Relaxed surfaces of Nb2HfRe (Fm-3m)

Miller indices refer to the conventional cell with roughly a = 6.6 Å. A slab's termination, or an adsorbate's site, needn't be the most stable one. Unless it was free, the lattice is the bulk crystal's, which may come from another functional.

A (110) slab (7 Hf, 14 Nb and 7 Re atoms), relaxed in r2SCAN:
28
Lattice="4.6281 0 0 0 6.5451 0 0 0 28.8843" pbc="T T F"
Hf 0 0 7.358
Nb 2.314 1.686 7.541
Nb 2.314 4.859 7.541
Re 0 3.273 7.796
Re 2.314 0 9.742
Nb 0 1.614 9.799
Nb 0 4.931 9.799
Hf 2.314 3.273 9.864
Hf 0 0 12.114
Nb 2.314 1.631 12.133
Re 0 3.273 12.146
Nb 2.314 4.914 12.133
Re 2.314 0 14.442
Nb 0 1.642 14.442
Hf 2.314 3.273 14.442
Nb 0 4.904 14.442
Re 0 3.273 16.738
Hf 0 0 16.77
Nb 2.314 1.631 16.751
Nb 2.314 4.914 16.751
Hf 2.314 3.273 19.02
Re 2.314 0 19.143
Nb 0 1.614 19.085
Nb 0 4.931 19.085
Re 0 3.273 21.089
Nb 2.314 1.686 21.343
Nb 2.314 4.859 21.343
Hf 0 0 21.526

A (111) slab (8 Hf, 16 Nb and 8 Re atoms), relaxed in r2SCAN:
32
Lattice="4.6281 0 0 0 8.0161 0 0 0 30.1154" pbc="T T F"
Hf 0 0.167 7.697
Nb 0 2.818 8.567
Nb 2.314 6.594 8.593
Re 2.314 1.263 9.441
Re 0 5.447 9.53
Nb 2.314 3.982 10.189
Nb 0 0.033 10.402
Hf 0 2.695 11.255
Hf 2.314 6.675 11.332
Nb 2.314 1.372 12.207
Nb 0 5.326 12.241
Re 0 0.012 13.17
Re 2.314 4.01 13.155
Nb 0 2.678 14.101
Nb 2.314 6.678 14.135
Hf 2.314 1.342 15.049
Hf 0 5.338 15.066
Nb 0 0.002 15.98
Nb 2.314 4.002 16.014
Re 2.314 6.668 16.946
Re 0 2.67 16.96
Nb 2.314 1.354 17.874
Nb 0 5.309 17.909
Hf 0 0.005 18.783
Hf 2.314 3.985 18.86
Nb 2.314 6.647 19.714
Nb 0 2.698 19.926
Re 2.314 1.233 20.585
Re 0 5.417 20.675
Nb 0 0.086 21.522
Nb 2.314 3.862 21.548
Hf 2.314 6.513 22.419

A (331) slab (14 Hf, 28 Nb and 14 Re atoms), relaxed in r2SCAN:
56
Lattice="4.6281 0 0 0 20.1735 0 0 0 25.5109" pbc="T T F"
Hf 0 0.101 7.678
Nb 2.314 18.471 7.994
Nb 0 8.523 8.134
Re 2.314 6.903 8.524
Nb 0 5.434 8.622
Re 0 17.044 8.582
Nb 2.314 15.406 8.687
Hf 2.314 3.626 8.754
Hf 0 13.762 8.84
Nb 2.314 12.14 9.377
Nb 0 2.145 9.459
Re 2.314 0.444 9.716
Re 0 10.647 9.894
Nb 2.314 9.084 10.072
Nb 0 19.118 10.2
Hf 0 7.467 10.582
Hf 2.314 17.516 10.574
Nb 2.314 5.822 10.826
Nb 0 15.866 10.902
Re 0 4.259 11.169
Re 2.314 14.28 11.192
Nb 2.314 2.674 11.566
Nb 0 12.72 11.602
Hf 0 1.105 12.004
Hf 2.314 11.15 12.059
Nb 0 9.564 12.425
Nb 2.314 19.692 12.385
Re 2.314 7.963 12.755
Re 0 18.05 12.755
Nb 0 6.363 13.086
Nb 2.314 16.408 13.126
Hf 2.314 4.777 13.452
Hf 0 14.822 13.507
Nb 0 3.207 13.909
Nb 2.314 13.253 13.945
Re 2.314 1.647 14.319
Re 0 11.667 14.342
Nb 0 0.061 14.609
Nb 2.314 10.105 14.685
Hf 0 8.459 14.929
Hf 2.314 18.584 14.937
Nb 0 16.982 15.311
Nb 2.314 6.842 15.439
Re 0 5.28 15.617
Re 2.314 15.482 15.795
Nb 2.314 3.787 16.134
Nb 0 13.781 16.052
Hf 0 2.164 16.671
Nb 2.314 0.52 16.824
Hf 2.314 12.3 16.757
Nb 0 10.493 16.888
Re 0 19.056 16.929
Re 2.314 9.024 16.987
Nb 0 7.404 17.377
Nb 2.314 17.629 17.517
Hf 0 15.826 17.833

A (100) slab (5 Hf, 10 Nb and 5 Re atoms), relaxed in r2SCAN with the first 8 atoms held:
20
Lattice="4.6281 0 0 0 4.6281 0 0 0 29.7266" pbc="T T F"
Hf 0 0 12.409
Re 2.314 2.314 12.409
Nb 2.314 0 14.045
Nb 0 2.314 14.045
Re 0 0 15.681
Hf 2.314 2.314 15.681
Nb 2.314 0 17.318
Nb 0 2.314 17.318
Nb 2.314 0 7.651
Nb 0 2.314 7.651
Re 0 0 9.111
Hf 2.314 2.314 9.079
Nb 2.314 0 10.74
Nb 0 2.314 10.74
Hf 0 0 18.947
Re 2.314 2.314 18.971
Nb 2.314 0 20.629
Nb 0 2.314 20.629
Re 0 0 21.885
Hf 2.314 2.314 22.361

A (210) slab (14 Hf, 28 Nb and 14 Re atoms), relaxed in r2SCAN:
56
Lattice="6.5451 0 0 0 14.6354 0 0 0 25.2448" pbc="T T F"
Nb 1.595 2.153 7.755
Nb 4.95 2.153 7.755
Hf 0 14.565 8.139
Hf 3.273 7.667 8.25
Re 3.273 0.093 8.484
Re 0 7.207 8.647
Nb 1.687 5.238 8.906
Nb 4.858 5.238 8.906
Nb 1.735 12.473 8.959
Nb 4.81 12.473 8.959
Hf 0 10.213 9.355
Re 0 2.884 9.718
Hf 3.273 3.001 9.687
Re 3.273 10.352 9.841
Nb 1.631 0.723 10.457
Nb 4.914 0.723 10.457
Nb 1.636 8.068 10.462
Nb 4.909 8.068 10.462
Re 3.273 5.895 11.103
Re 0 13.125 11.116
Hf 0 5.852 11.205
Hf 3.273 13.177 11.215
Nb 1.615 10.987 11.812
Nb 4.93 10.987 11.812
Nb 1.634 3.682 11.88
Nb 4.911 3.682 11.88
Hf 0 1.464 12.622
Re 3.273 1.464 12.622
Re 0 8.781 12.622
Hf 3.273 8.781 12.622
Nb 1.615 6.575 13.432
Nb 4.93 6.575 13.432
Nb 1.634 13.88 13.364
Nb 4.911 13.88 13.364
Hf 3.273 4.386 14.03
Hf 0 11.711 14.04
Re 0 4.438 14.128
Re 3.273 11.668 14.142
Nb 1.631 2.204 14.788
Nb 4.914 2.204 14.788
Nb 1.636 9.494 14.783
Nb 4.909 9.494 14.783
Re 3.273 7.211 15.404
Re 0 0.043 15.527
Hf 3.273 14.562 15.558
Hf 0 7.349 15.89
Nb 1.735 5.09 16.286
Nb 4.81 5.09 16.286
Nb 1.687 12.324 16.338
Nb 4.858 12.324 16.338
Re 0 10.355 16.597
Re 3.273 2.834 16.761
Hf 3.273 9.896 16.995
Hf 0 2.997 17.105
Nb 1.595 0.774 17.49
Nb 4.95 0.774 17.49
